Relaxed point defects in MgO2Li2 (P-3m1)

Each is one defect in a periodic cell, named by the atoms that it adds and removes. Nearby atoms may have rearranged, and its site needn't be the most stable one. Unless it was free, the lattice is the bulk crystal's, which may come from another functional.

One O vacancy (Li48Mg24O47), relaxed in r2SCAN:
119
Lattice="0 0 10.2523 9.2404 5.3349 0 -9.2404 5.3349 0" pbc="T T T"
Mg -3.082 5.339 0
Mg 3.082 5.339 0
Mg -4.616 8.002 0
Mg -1.543 7.999 0
Mg 1.543 7.999 0
Mg 4.616 8.002 0
O -4.616 4.443 1.201
O 4.616 4.443 1.201
O -1.543 4.46 1.199
O 1.543 4.46 1.199
O -6.146 7.109 1.199
O -3.08 7.113 1.202
O 0 7.118 1.201
O 3.08 7.113 1.202
O 6.146 7.109 1.199
O -1.551 9.771 1.199
O 1.551 9.771 1.199
Li -6.154 3.554 1.891
Li -3.074 3.553 1.888
Li 0 3.597 1.906
Li 3.074 3.553 1.888
Li 6.154 3.554 1.891
Li -7.666 6.204 1.906
Li -4.615 6.22 1.891
Li -1.54 6.231 1.891
Li 1.54 6.231 1.891
Li 4.615 6.22 1.891
Li 7.666 6.204 1.906
Li 0 8.898 1.888
Li -3.083 1.783 3.241
Li 3.083 1.783 3.241
Li -4.619 4.445 3.237
Li -1.546 4.446 3.241
Li 1.546 4.446 3.241
Li 4.619 4.445 3.237
Li -3.08 7.113 3.237
Li 0 7.114 3.237
Li 3.08 7.113 3.237
Li -1.537 9.775 3.241
Li 1.537 9.775 3.241
Li 0 1.778 3.317
O -6.16 3.556 3.925
O -3.082 3.558 3.928
O 0 3.566 3.94
O 3.082 3.558 3.928
O 6.16 3.556 3.925
O -7.692 6.22 3.94
O -4.619 6.224 3.925
O -1.54 6.225 3.925
O 1.54 6.225 3.925
O 4.619 6.224 3.925
O 7.692 6.22 3.94
O 0 8.889 3.928
Mg -4.621 2.668 5.127
Mg -1.548 2.672 5.138
Mg 1.548 2.672 5.138
Mg 4.621 2.668 5.127
Mg -6.16 5.335 5.129
Mg -3.081 5.336 5.127
Mg 0 5.335 5.129
Mg 3.081 5.336 5.127
Mg 6.16 5.335 5.129
Mg -1.54 8.001 5.127
Mg 1.54 8.001 5.127
Mg 0 10.661 5.138
O -3.084 1.78 6.332
O 0 1.778 6.329
O 3.084 1.78 6.332
O -4.621 4.446 6.329
O -1.544 4.448 6.332
O 1.544 4.448 6.332
O 4.621 4.446 6.329
O -3.08 7.113 6.327
O 0 7.113 6.329
O 3.08 7.113 6.327
O -1.54 9.777 6.332
O 1.54 9.777 6.332
Li -1.54 0.889 7.017
Li 1.54 0.889 7.017
Li -6.157 3.554 7.014
Li -3.084 3.559 7.018
Li 0 3.556 7.017
Li 3.084 3.559 7.018
Li 6.157 3.554 7.014
Li -4.616 6.223 7.014
Li -1.541 6.228 7.014
Li 1.541 6.228 7.014
Li 4.616 6.223 7.014
Li 0 8.887 7.018
Li 0 1.778 8.375
Li -4.621 4.446 8.362
Li 4.621 4.446 8.362
Li -1.542 4.456 8.352
Li 1.542 4.456 8.352
Li -6.15 7.11 8.352
Li -3.08 7.113 8.361
Li 0 7.112 8.362
Li 3.08 7.113 8.361
Li 6.15 7.11 8.352
Li -1.548 9.773 8.352
Li 1.548 9.773 8.352
O -3.081 3.557 9.046
O 0 3.57 9.033
O 3.081 3.557 9.046
O -7.689 6.218 9.033
O -4.616 6.223 9.047
O -1.541 6.228 9.047
O 1.541 6.228 9.047
O 4.616 6.223 9.047
O 7.689 6.218 9.033
O -3.083 8.889 9.047
O 0 8.891 9.046
O 3.083 8.889 9.047
Mg -1.564 2.681 10.228
Mg 1.564 2.681 10.228
Mg -6.16 5.335 10.248
Mg 0 5.335 10.248
Mg 6.16 5.335 10.248
Mg 0 10.642 10.228
